Relaxed point defects in Ti4NbOs (C2/m)

Each is one defect in a periodic cell, named by the atoms that it adds and removes. Nearby atoms may have rearranged, and its site needn't be the most stable one. Unless it was free, the lattice is the bulk crystal's, which may come from another functional.

One Ti vacancy (Nb8Os8Ti31, net moment 1.6 μB), relaxed in r2SCAN:
47
Lattice="-9.5782 0 -0.0221 -3.1166 0 -9.1648 -3.2308 -8.9339 4.5713" pbc="T T T"
Ti -9.997 0 -8.314
Ti -7.233 0 -7.673
Ti -11.99 -1.985 -7.518
Os -4.739 -4.473 -6.862
Os -9.482 -2.253 -6.912
Os -4.798 0 -6.9
Ti -11.832 -4.406 -6.134
Ti -7.048 -2.24 -6.102
Ti -13.817 -6.711 -5.452
Ti -9.018 -4.466 -5.465
Ti -4.305 -2.261 -5.469
Ti -9.132 0 -5.497
Nb -11.106 -2.159 -4.664
Nb -11.13 -6.688 -4.63
Nb -6.344 -4.504 -4.556
Nb -6.345 0 -4.63
Ti -3.611 0 -3.845
Ti -8.462 -6.709 -3.717
Ti -3.665 -4.463 -3.708
Ti -8.472 -2.23 -3.727
Ti -10.436 -4.458 -3.116
Ti -5.652 -2.236 -3.088
Ti -10.378 0 -3.006
Ti -5.642 -6.949 -2.925
Os -12.713 -6.681 -2.341
Os -7.97 -4.46 -2.291
Os -3.17 -2.224 -2.334
Os -7.928 0 -2.307
Ti -10.279 -6.694 -1.53
Ti -5.485 -4.527 -1.541
Ti -10.287 -2.258 -1.546
Ti -5.47 0 -1.549
Ti -7.536 -6.673 -0.897
Ti -12.249 -4.468 -0.894
Ti -7.47 -2.223 -0.859
Ti -2.696 0 -0.921
Nb -4.759 -6.775 -0.071
Nb -9.574 -4.43 0.016
Nb -4.783 -2.246 -0.037
Nb -0.082 0 -0.001
Ti -11.702 -6.704 0.845
Ti -6.896 -4.471 0.863
Ti -2.115 -2.225 0.876
Ti -8.883 -6.697 1.483
Ti -4.089 -4.476 1.478
Os -6.401 -6.71 2.237
Ti -3.94 -6.676 3.048

One Nb vacancy (Nb7Os8Ti32, net moment 6.1 μB), relaxed in r2SCAN:
47
Lattice="-9.5782 0 -0.0221 -3.1166 0 -9.1648 -3.2308 -8.9339 4.5713" pbc="T T T"
Ti -10.048 0 -8.38
Ti -12.061 -2.058 -7.734
Ti -7.212 0 -7.661
Os -9.547 -2.228 -6.917
Os -4.777 0 -6.81
Ti -11.842 -4.415 -6.151
Ti -7.076 -2.267 -6.121
Ti -2.258 0 -6.015
Ti -13.752 -6.684 -5.54
Ti -9.016 -4.479 -5.473
Ti -4.243 -2.225 -5.455
Ti -9.032 0 -5.518
Nb -11.136 -6.699 -4.605
Nb -6.347 -4.561 -4.593
Nb -11.136 -2.24 -4.605
Nb -6.347 0 -4.593
Ti -8.521 -6.684 -3.669
Ti -3.679 -4.479 -3.714
Ti -8.451 -2.225 -3.732
Ti -3.663 0 -3.669
Ti -10.437 0 -3.172
Ti -5.714 -6.876 -3.141
Ti -10.431 -4.415 -3.058
Ti -5.619 -2.267 -3.066
Os -7.918 0 -2.376
Os -12.778 -6.706 -2.345
Os -7.963 -4.467 -2.308
Os -3.148 -2.228 -2.27
Ti -5.494 -4.519 -1.558
Ti -10.307 -6.667 -1.55
Ti -10.211 -2.058 -1.475
Ti -5.483 0 -1.526
Ti -7.474 -6.709 -0.884
Ti -12.246 -4.455 -0.902
Ti -7.404 -2.25 -0.947
Ti -2.647 0 -0.807
Nb -4.789 -6.694 -0.011
Nb -9.578 -4.373 -0.022
Nb -4.789 -2.235 -0.011
Ti -11.682 -6.709 0.84
Ti -6.91 -4.455 0.858
Ti -2.174 -2.25 0.925
Ti -8.85 -6.667 1.506
Ti -4.084 -4.519 1.536
Os -6.379 -6.706 2.301
Os -1.615 -4.467 2.286
Ti -3.864 -6.876 3.119

One Os vacancy (Nb8Os7Ti32, net moment 1.6 μB), relaxed in r2SCAN:
47
Lattice="-9.5782 0 -0.0221 -3.1166 0 -9.1648 -3.2308 -8.9339 4.5713" pbc="T T T"
Nb -3.122 0 -9.156
Ti -9.947 0 -8.296
Ti -11.989 -2.242 -7.679
Ti -5.253 0 -7.065
Os -9.556 -2.25 -6.872
Ti -7.033 -2.112 -6.216
Ti -11.817 -4.486 -6.079
Ti -2.293 0 -6.108
Ti -13.786 -6.709 -5.467
Ti -9.032 -4.447 -5.487
Ti -4.268 -2.249 -5.473
Ti -8.989 0 -5.53
Nb -6.339 -4.438 -4.612
Nb -11.146 -2.225 -4.6
Nb -11.112 -6.824 -4.508
Nb -6.308 0 -4.501
Ti -8.369 -6.533 -3.759
Ti -8.45 -2.213 -3.752
Ti -3.663 -4.474 -3.718
Ti -3.646 0 -3.664
Ti -5.642 -6.692 -3.085
Ti -10.45 -4.492 -3.097
Ti -10.447 0 -3.085
Ti -5.617 -2.274 -3.038
Os -12.786 -6.684 -2.3
Os -7.948 -4.425 -2.306
Os -3.159 -2.231 -2.265
Os -7.986 0 -2.298
Ti -10.264 -6.822 -1.644
Ti -5.524 0 -1.6
Ti -5.47 -4.448 -1.485
Ti -10.26 -2.232 -1.549
Ti -7.499 -6.685 -0.902
Ti -12.263 -4.488 -0.916
Ti -7.439 -2.226 -0.874
Ti -2.7 0 -0.796
Nb -4.799 -6.71 -0.006
Nb -9.57 -4.496 -0.04
Nb -4.765 -2.11 0.085
Ti -11.681 -6.722 0.819
Ti -2.022 -2.401 0.835
Ti -6.894 -4.46 0.854
Ti -8.847 -6.661 1.533
Ti -4.102 -4.443 1.497
Os -6.39 -6.704 2.306
Os -11.179 -4.51 2.265
Ti -3.913 -6.703 3.044

Cu in place of one Ti atom (CuNb8Os8Ti31, net moment 1.1 μB), relaxed in r2SCAN:
48
Lattice="-9.5782 0 -0.0221 -3.1166 0 -9.1648 -3.2308 -8.9339 4.5713" pbc="T T T"
Nb -3.155 0 -9.116
Ti -10.016 0 -8.32
Ti -7.255 0 -7.676
Ti -12.006 -2.192 -7.649
Os -4.729 -4.455 -6.874
Os -9.526 -2.242 -6.893
Os -4.786 0 -6.909
Ti -11.828 -4.456 -6.111
Ti -7.053 -2.222 -6.102
Cu -2.18 0 -6.073
Ti -13.809 -6.704 -5.478
Ti -9.022 -4.46 -5.467
Ti -4.238 -2.225 -5.485
Ti -9.067 0 -5.47
Nb -11.147 -6.701 -4.608
Nb -6.347 -4.468 -4.578
Nb -11.108 -2.24 -4.614
Nb -6.348 0 -4.616
Ti -3.649 0 -3.754
Ti -8.475 -6.707 -3.715
Ti -3.677 -4.464 -3.713
Ti -8.471 -2.231 -3.717
Ti -5.659 -6.742 -3.055
Ti -10.438 -4.476 -3.101
Ti -5.639 -2.224 -3.098
Ti -10.408 0 -3.055
Os -12.757 -6.692 -2.321
Os -7.96 -4.479 -2.303
Os -3.161 -2.223 -2.319
Os -7.951 0 -2.303
Ti -10.284 -6.712 -1.531
Ti -5.481 -4.478 -1.517
Ti -10.269 -2.237 -1.525
Ti -5.472 0 -1.532
Ti -7.468 -6.709 -0.913
Ti -12.252 -4.474 -0.896
Ti -7.462 -2.23 -0.884
Ti -2.664 0 -0.893
Nb -4.761 -6.694 -0.021
Nb -9.577 -4.466 -0.007
Nb -4.8 -2.233 -0.014
Ti -11.701 -6.703 0.855
Ti -6.908 -4.47 0.858
Ti -2.127 -2.227 0.878
Ti -8.87 -6.71 1.474
Ti -4.09 -4.458 1.492
Os -6.391 -6.711 2.253
Ti -3.922 -6.697 3.069

Cu in place of one Nb atom (CuNb7Os8Ti32), relaxed in r2SCAN:
48
Lattice="-9.5782 0 -0.0221 -3.1166 0 -9.1648 -3.2308 -8.9339 4.5713" pbc="T T T"
Ti -10.031 0 -8.343
Ti -12.034 -2.199 -7.683
Ti -7.218 0 -7.663
Os -9.549 -2.222 -6.91
Os -4.778 0 -6.831
Ti -11.844 -4.452 -6.128
Ti -7.062 -2.245 -6.124
Ti -2.283 0 -6.085
Ti -13.795 -6.706 -5.51
Ti -9.012 -4.474 -5.474
Ti -4.236 -2.216 -5.46
Ti -9.042 0 -5.487
Nb -11.136 -6.712 -4.605
Nb -6.347 -4.501 -4.593
Nb -11.136 -2.217 -4.605
Nb -6.347 0 -4.593
Ti -8.478 -6.706 -3.699
Ti -3.683 -4.474 -3.713
Ti -8.459 -2.216 -3.727
Ti -3.652 0 -3.7
Ti -5.686 -6.735 -3.089
Ti -10.429 -4.452 -3.082
Ti -5.633 -2.245 -3.063
Ti -10.412 0 -3.102
Os -7.917 0 -2.356
Os -12.779 -6.712 -2.338
Os -7.963 -4.467 -2.308
Os -3.146 -2.222 -2.277
Ti -10.293 -6.688 -1.553
Ti -5.497 -4.481 -1.534
Ti -10.239 -2.199 -1.526
Ti -5.477 0 -1.524
Ti -7.467 -6.718 -0.889
Ti -12.242 -4.46 -0.903
Ti -7.447 -2.228 -0.917
Ti -2.664 0 -0.844
Nb -4.789 -6.717 -0.011
Nb -9.578 -4.433 -0.022
Nb -4.789 -2.221 -0.011
Cu 0 0 0
Ti -11.689 -6.718 0.844
Ti -6.914 -4.46 0.859
Ti -2.131 -2.228 0.895
Ti -8.863 -6.688 1.509
Ti -4.082 -4.481 1.512
Os -6.377 -6.712 2.294
Os -1.615 -4.467 2.286
Ti -3.892 -6.735 3.067

Cu in place of one Os atom (CuNb8Os7Ti32), relaxed in r2SCAN:
48
Lattice="-9.5782 0 -0.0221 -3.1166 0 -9.1648 -3.2308 -8.9339 4.5713" pbc="T T T"
Ti -11.989 -2.238 -7.683
Os -14.305 -4.461 -6.899
Os -9.516 -2.225 -6.889
Ti -11.822 -4.463 -6.114
Ti -7.043 -2.24 -6.093
Ti -13.803 -6.705 -5.482
Ti -9.014 -4.463 -5.474
Ti -4.222 -2.277 -5.443
Nb -11.128 -6.701 -4.597
Nb -6.342 -4.464 -4.591
Nb -11.134 -2.227 -4.608
Ti -13.266 -8.931 -3.73
Ti -8.463 -6.651 -3.741
Ti -3.67 -4.465 -3.71
Ti -8.459 -2.223 -3.722
Ti -10.472 -8.932 -3.112
Ti -5.641 -6.69 -3.09
Ti -10.441 -4.465 -3.092
Ti -5.648 -2.214 -3.092
Cu -7.956 -8.932 -2.306
Os -12.746 -6.703 -2.317
Os -7.958 -4.467 -2.305
Os -3.169 -2.233 -2.295
Ti -5.44 -8.931 -1.499
Ti -10.273 -6.689 -1.522
Ti -5.474 -4.465 -1.521
Ti -10.268 -2.215 -1.52
Ti -12.227 -8.931 -0.904
Ti -7.452 -6.651 -0.872
Ti -12.245 -4.465 -0.903
Ti -7.456 -2.223 -0.889
Nb -9.579 -8.931 0.003
Nb -4.786 -6.701 -0.015
Nb -9.573 -4.464 -0.02
Nb -4.781 -2.227 -0.004
Ti -11.69 -6.705 0.849
Ti -6.9 -8.931 0.878
Ti -6.901 -4.463 0.862
Ti -2.116 -2.277 0.853
Ti -13.675 -8.931 1.468
Ti -8.879 -6.713 1.48
Ti -4.094 -4.463 1.502
Os -11.189 -8.931 2.266
Os -6.4 -6.696 2.276
Ti -8.703 -8.931 3.063
Ti -3.92 -6.713 3.073
Ti -5.899 -8.931 3.673
Nb -12.799 -8.931 4.529

One interstitial H atom (HNb6Os6Ti24), relaxed in r2SCAN with the lattice free:
37
Lattice="-0.0179 13.4313 -0.0153 1.5331 20.1396 4.5593 12.666 40.2662 9.1371" pbc="T T T"
Ti 0.705 6.709 1.507
Ti 0.705 11.178 1.496
Ti 0.682 15.669 1.484
Os 3.165 11.165 2.306
Os 3.157 15.658 2.277
Ti 3.629 17.853 3.677
Ti 3.654 22.369 3.685
Ti 3.653 26.846 3.684
H 4.948 19.029 4.233
Nb 1.533 20.145 4.554
Ti 4.199 24.609 5.425
Ti 4.193 29.085 5.432
Ti 4.169 33.613 5.451
Ti 7.028 29.094 6.046
Ti 7.014 38.017 6.02
Ti 7.043 33.561 6.082
Os 4.678 40.285 6.815
Ti 7.174 35.8 7.628
Ti 7.197 40.302 7.566
Ti 7.151 44.739 7.612
Ti 9.996 40.27 8.249
Ti 9.985 44.74 8.245
Ti 9.982 49.222 8.245
Nb 7.876 42.497 9.114
Nb 12.655 44.741 9.129
Nb 7.859 46.98 9.117
Nb 12.647 49.213 9.134
Nb 7.911 51.426 9.114
Ti 10.535 46.98 9.986
Ti 10.539 51.447 9.989
Ti 10.526 55.933 9.983
Os 11.034 53.694 11.403
Os 11.023 58.169 11.391
Os 11.018 62.642 11.388
Ti 13.487 58.164 12.184
Ti 13.486 62.644 12.181
Ti 13.476 67.127 12.172
